Relaxed structures from a DFT study of MoBr adsorbed on Si-terminated tetragonal MoSi2(112) precovered with 12.1 O per nm²

They can include metastable forms and reference structures, such as a clean host or a free molecule. Learned potentials proposed many of the starting structures, and made any amorphous part.

A slab (BrMo25O15Si60), relaxed in rev-vdW-DF2 with the first 48 atoms held:
101
Lattice="12.8556 0 0 -3.222 9.6417 0 0 0 25" pbc="T T F"
Si 3.178 3.18 6
Si 9.606 3.18 6
Si -0.039 6.394 6
Si 6.389 6.394 6
Si 3.172 9.608 6
Si 9.6 9.608 6
Si 5.609 2.397 6.673
Si 12.036 2.397 6.673
Si 2.392 5.611 6.673
Si 8.82 5.611 6.673
Si -0.825 8.825 6.673
Si 5.603 8.825 6.673
Mo 1.581 1.583 7.321
Mo 8.009 1.583 7.321
Mo 4.793 4.797 7.321
Mo 11.22 4.797 7.321
Mo 1.576 8.011 7.321
Mo 8.004 8.011 7.321
Si 3.982 0.769 7.968
Si 10.41 0.769 7.968
Si 0.765 3.983 7.968
Si 7.193 3.983 7.968
Si 3.977 7.197 7.968
Si 10.404 7.197 7.968
Si 3.196 3.199 8.641
Si 9.624 3.199 8.641
Si -0.02 6.413 8.641
Si 6.407 6.413 8.641
Si 3.191 9.627 8.641
Si 9.619 9.627 8.641
Mo 5.597 2.385 9.289
Mo 12.024 2.385 9.289
Mo 2.38 5.599 9.289
Mo 8.808 5.599 9.289
Mo -0.836 8.813 9.289
Mo 5.591 8.813 9.289
Si 1.57 1.571 9.937
Si 7.997 1.571 9.937
Si 4.781 4.785 9.937
Si 11.209 4.785 9.937
Si 1.564 7.999 9.937
Si 7.992 7.999 9.937
Si 4 0.787 10.609
Si 10.428 0.787 10.609
Si 0.784 4.001 10.609
Si 7.212 4.001 10.609
Si 3.995 7.215 10.609
Si 10.423 7.215 10.609
Mo 3.166 3.201 11.203
Mo -0.015 6.408 11.187
Mo 6.383 6.422 11.185
Mo 3.196 9.631 11.235
Mo 9.628 9.616 11.228
Mo 9.643 3.18 11.352
Si -0.757 2.362 11.919
Si 8.825 5.655 11.946
Si 5.519 2.448 12.044
Si 2.396 5.573 11.995
Si -0.769 8.792 12.03
Si 5.566 8.781 11.954
Si 7.839 1.729 12.501
Si 4.828 4.932 12.527
Si 8.017 7.982 12.472
Si -1.533 4.9 12.565
Si 1.632 8.115 12.569
Si 1.655 1.611 12.708
Mo 7.159 4.151 13.078
Mo 10.411 7.223 13.099
Mo 10.432 0.652 13.185
Mo 0.79 4.019 13.185
Mo 3.917 7.25 13.229
Mo 4.027 0.814 13.252
Si 9.432 9.391 13.778
Si 9.671 3.01 13.889
O 8.639 1.6 14.062
Si 5.718 8.69 14.533
Si -0.266 2.292 14.572
O 4.112 2.753 14.639
Si 2.217 5.831 14.581
O 0.508 5.657 14.74
O 10.897 2.276 14.837
O 8.922 4.194 14.75
O 4.074 9.025 14.846
O 5.549 7.041 14.91
Si 5.96 0.407 15.041
Si 5.735 3.237 14.968
Si 2.546 3.331 15.03
Si 6.553 5.671 15.045
Si 9.4 5.859 15.005
Si -0.964 6.535 15.008
Si 0.481 9.054 15.283
Mo 1.224 0.543 15.536
O 6.36 1.871 15.691
O 7.953 6.282 15.732
O 2.81 4.807 15.768
O -0.262 7.746 15.94
O 5.792 4.542 16.021
O 10.776 5.73 15.986
O 2.143 2.131 16.111
O 1.835 9.245 16.213
Br 9.404 9.331 17.229

A slab (BrMo25O15Si60), relaxed in rev-vdW-DF2 with the first 48 atoms held:
101
Lattice="12.8556 0 0 -3.222 9.6417 0 0 0 25" pbc="T T F"
Si 3.178 3.18 6
Si 9.606 3.18 6
Si -0.039 6.394 6
Si 6.389 6.394 6
Si 3.172 9.608 6
Si 9.6 9.608 6
Si 5.609 2.397 6.673
Si 12.036 2.397 6.673
Si 2.392 5.611 6.673
Si 8.82 5.611 6.673
Si -0.825 8.825 6.673
Si 5.603 8.825 6.673
Mo 1.581 1.583 7.321
Mo 8.009 1.583 7.321
Mo 4.793 4.797 7.321
Mo 11.22 4.797 7.321
Mo 1.576 8.011 7.321
Mo 8.004 8.011 7.321
Si 3.982 0.769 7.968
Si 10.41 0.769 7.968
Si 0.765 3.983 7.968
Si 7.193 3.983 7.968
Si 3.977 7.197 7.968
Si 10.404 7.197 7.968
Si 3.196 3.199 8.641
Si 9.624 3.199 8.641
Si -0.02 6.413 8.641
Si 6.407 6.413 8.641
Si 3.191 9.627 8.641
Si 9.619 9.627 8.641
Mo 5.597 2.385 9.289
Mo 12.024 2.385 9.289
Mo 2.38 5.599 9.289
Mo 8.808 5.599 9.289
Mo -0.836 8.813 9.289
Mo 5.591 8.813 9.289
Si 1.57 1.571 9.937
Si 7.997 1.571 9.937
Si 4.781 4.785 9.937
Si 11.209 4.785 9.937
Si 1.564 7.999 9.937
Si 7.992 7.999 9.937
Si 4 0.787 10.609
Si 10.428 0.787 10.609
Si 0.784 4.001 10.609
Si 7.212 4.001 10.609
Si 3.995 7.215 10.609
Si 10.423 7.215 10.609
Mo 3.165 3.203 11.21
Mo 9.619 3.196 11.25
Mo 0.012 6.391 11.209
Mo 6.387 6.426 11.209
Mo 3.195 9.62 11.269
Mo 9.596 9.622 11.343
Si 5.521 2.442 11.966
Si 11.993 2.385 11.959
Si 2.375 5.524 12.008
Si 8.826 5.584 12.008
Si -0.771 8.753 11.976
Si 5.585 8.775 11.95
Si 7.954 1.615 12.408
Si 1.658 1.675 12.543
Si -1.518 4.92 12.512
Si 4.846 4.898 12.514
Si 8.043 7.903 12.508
Si 1.629 8.074 12.55
Mo 3.987 0.801 13.148
Mo 7.207 3.995 13.076
Mo 10.264 0.895 13.23
Mo -2.364 7.191 13.165
Mo 3.959 7.224 13.194
Mo 0.773 3.914 13.351
Si 9.203 9.569 13.916
Si 6.126 0.349 14.245
O 8.711 7.97 14.247
Si 11.373 2.858 14.509
Si 2.277 5.889 14.539
Si 5.788 8.691 14.516
Si -0.847 9.111 14.514
Mo 8.648 2.451 14.671
O 4.195 2.679 14.788
O 4.05 8.833 14.769
Si 5.805 3.211 14.892
O 0.615 5.766 14.914
O 10.067 3.9 14.96
Si 6.806 5.55 15.04
O 5.914 7.048 14.962
O 0.748 0.42 15.106
Si 2.748 3.448 15.121
Si 9.805 5.614 15.114
Si -0.795 6.708 15.143
O 6.568 1.687 15.249
Si 0.722 2.173 15.358
O 3.017 4.957 15.728
O 8.299 5.778 15.78
O -0.313 8.164 15.803
O -0.761 2.448 15.998
O 5.925 4.452 16.009
O -1.816 5.923 16.199
O 2.053 2.442 16.272
Br 8.815 2.04 17.096

A slab (BrMo25O15Si60), relaxed in rev-vdW-DF2 with the first 48 atoms held:
101
Lattice="12.8556 0 0 -3.222 9.6417 0 0 0 25" pbc="T T F"
Si 3.178 3.18 6
Si 9.606 3.18 6
Si -0.039 6.394 6
Si 6.389 6.394 6
Si 3.172 9.608 6
Si 9.6 9.608 6
Si 5.609 2.397 6.673
Si 12.036 2.397 6.673
Si 2.392 5.611 6.673
Si 8.82 5.611 6.673
Si -0.825 8.825 6.673
Si 5.603 8.825 6.673
Mo 1.581 1.583 7.321
Mo 8.009 1.583 7.321
Mo 4.793 4.797 7.321
Mo 11.22 4.797 7.321
Mo 1.576 8.011 7.321
Mo 8.004 8.011 7.321
Si 3.982 0.769 7.968
Si 10.41 0.769 7.968
Si 0.765 3.983 7.968
Si 7.193 3.983 7.968
Si 3.977 7.197 7.968
Si 10.404 7.197 7.968
Si 3.196 3.199 8.641
Si 9.624 3.199 8.641
Si -0.02 6.413 8.641
Si 6.407 6.413 8.641
Si 3.191 9.627 8.641
Si 9.619 9.627 8.641
Mo 5.597 2.385 9.289
Mo 12.024 2.385 9.289
Mo 2.38 5.599 9.289
Mo 8.808 5.599 9.289
Mo -0.836 8.813 9.289
Mo 5.591 8.813 9.289
Si 1.57 1.571 9.937
Si 7.997 1.571 9.937
Si 4.781 4.785 9.937
Si 11.209 4.785 9.937
Si 1.564 7.999 9.937
Si 7.992 7.999 9.937
Si 4 0.787 10.609
Si 10.428 0.787 10.609
Si 0.784 4.001 10.609
Si 7.212 4.001 10.609
Si 3.995 7.215 10.609
Si 10.423 7.215 10.609
Mo 3.171 3.204 11.21
Mo -0.009 6.399 11.212
Mo 6.386 6.412 11.177
Mo 12.818 0.004 11.285
Mo 9.639 3.179 11.255
Mo 3.209 9.637 11.376
Si 5.511 2.432 11.993
Si 12.032 2.361 11.968
Si 2.382 5.519 12.023
Si 8.809 5.595 12.047
Si -0.8 8.784 11.976
Si 5.62 8.756 11.95
Si 8.043 1.598 12.439
Si 8.043 7.961 12.421
Si 1.65 1.678 12.532
Si -1.542 4.93 12.526
Si 4.859 4.903 12.501
Si 1.604 8.041 12.499
Mo 3.924 0.775 13.146
Mo 7.22 3.983 13.066
Mo 3.979 7.228 13.187
Mo -2.418 7.267 13.171
Mo 10.379 0.775 13.254
Mo 0.771 3.942 13.339
Si 9.242 9.269 14.046
Si 6.386 0.315 14.237
Si 11.366 2.906 14.498
Si 2.281 5.961 14.545
Si 5.94 8.643 14.519
Si -1.03 9.168 14.509
Mo 8.688 2.534 14.658
O 4.2 2.721 14.835
O 4.26 8.807 14.834
O 1.705 9.525 14.759
Si 5.813 3.201 14.889
O 10.086 3.993 14.907
O 0.623 5.844 14.904
O 6.041 7.014 14.932
Si 2.759 3.504 15.144
Si 6.878 5.51 15.052
Si 9.804 5.743 15.124
Si -0.8 6.764 15.131
O 0.773 0.499 15.161
O 6.66 1.711 15.199
Si 0.722 2.229 15.359
O 3.027 5.025 15.722
O 8.317 5.835 15.838
O -0.419 8.249 15.768
O -0.775 2.487 15.977
O 5.979 4.43 16.014
O -1.783 5.951 16.194
O 2.028 2.543 16.3
Br 8.814 2.204 17.09

A slab (Mo24O15Si60), relaxed in rev-vdW-DF2 with the first 48 atoms held:
99
Lattice="12.8556 0 0 -3.222 9.6417 0 0 0 25" pbc="T T F"
Si 3.178 3.18 6
Si 9.606 3.18 6
Si -0.039 6.394 6
Si 6.389 6.394 6
Si 3.172 9.608 6
Si 9.6 9.608 6
Si 5.609 2.397 6.673
Si 12.036 2.397 6.673
Si 2.392 5.611 6.673
Si 8.82 5.611 6.673
Si -0.825 8.825 6.673
Si 5.603 8.825 6.673
Mo 1.581 1.583 7.321
Mo 8.009 1.583 7.321
Mo 4.793 4.797 7.321
Mo 11.22 4.797 7.321
Mo 1.576 8.011 7.321
Mo 8.004 8.011 7.321
Si 3.982 0.769 7.968
Si 10.41 0.769 7.968
Si 0.765 3.983 7.968
Si 7.193 3.983 7.968
Si 3.977 7.197 7.968
Si 10.404 7.197 7.968
Si 3.196 3.199 8.641
Si 9.624 3.199 8.641
Si -0.02 6.413 8.641
Si 6.407 6.413 8.641
Si 3.191 9.627 8.641
Si 9.619 9.627 8.641
Mo 5.597 2.385 9.289
Mo 12.024 2.385 9.289
Mo 2.38 5.599 9.289
Mo 8.808 5.599 9.289
Mo -0.836 8.813 9.289
Mo 5.591 8.813 9.289
Si 1.57 1.571 9.937
Si 7.997 1.571 9.937
Si 4.781 4.785 9.937
Si 11.209 4.785 9.937
Si 1.564 7.999 9.937
Si 7.992 7.999 9.937
Si 4 0.787 10.609
Si 10.428 0.787 10.609
Si 0.784 4.001 10.609
Si 7.212 4.001 10.609
Si 3.995 7.215 10.609
Si 10.423 7.215 10.609
Mo 3.193 3.204 11.198
Mo 9.621 3.185 11.199
Mo -0.009 6.415 11.194
Mo 6.394 6.398 11.169
Mo 9.599 9.64 11.268
Mo 6.42 0.014 11.389
Si 5.58 8.764 11.942
Si 5.546 2.438 12.044
Si 2.413 5.54 12.015
Si 8.854 5.579 11.978
Si -0.811 8.787 11.984
Si 11.978 2.401 12.145
Si 8.041 7.933 12.415
Si 1.655 1.711 12.511
Si 8.103 1.651 12.539
Si -1.501 4.888 12.539
Si 4.885 4.902 12.516
Si 1.614 8.031 12.498
Mo 7.235 4.026 13.062
Mo 10.423 7.245 13.143
Mo 10.405 0.648 13.178
Mo 3.916 0.767 13.162
Mo 0.849 4.012 13.227
Mo 3.971 7.235 13.196
Si 9.216 9.233 14.055
Si 6.351 0.407 14.342
Si 5.866 8.659 14.456
Si -1.116 9.179 14.533
Si 2.253 5.96 14.57
Si 10.496 2.512 14.743
O 9.568 3.891 14.824
O 1.666 9.501 14.764
O 4.102 2.743 14.877
Si 5.741 3.197 14.912
O 0.576 5.877 14.868
O 5.875 7.02 14.885
O 4.222 8.869 14.854
Si 6.766 5.56 15.029
O 0.646 0.577 15.093
Si 2.642 3.535 15.137
Si 9.677 5.607 15.056
Si -0.895 6.712 15.106
Si 0.441 2.366 15.171
O 6.573 1.781 15.271
O 11.772 2.577 15.815
O 2.958 5.035 15.779
O 8.209 5.946 15.767
O -0.579 8.211 15.791
O 5.94 4.452 16.003
O -1.873 5.792 16.094
O 1.717 2.645 16.203
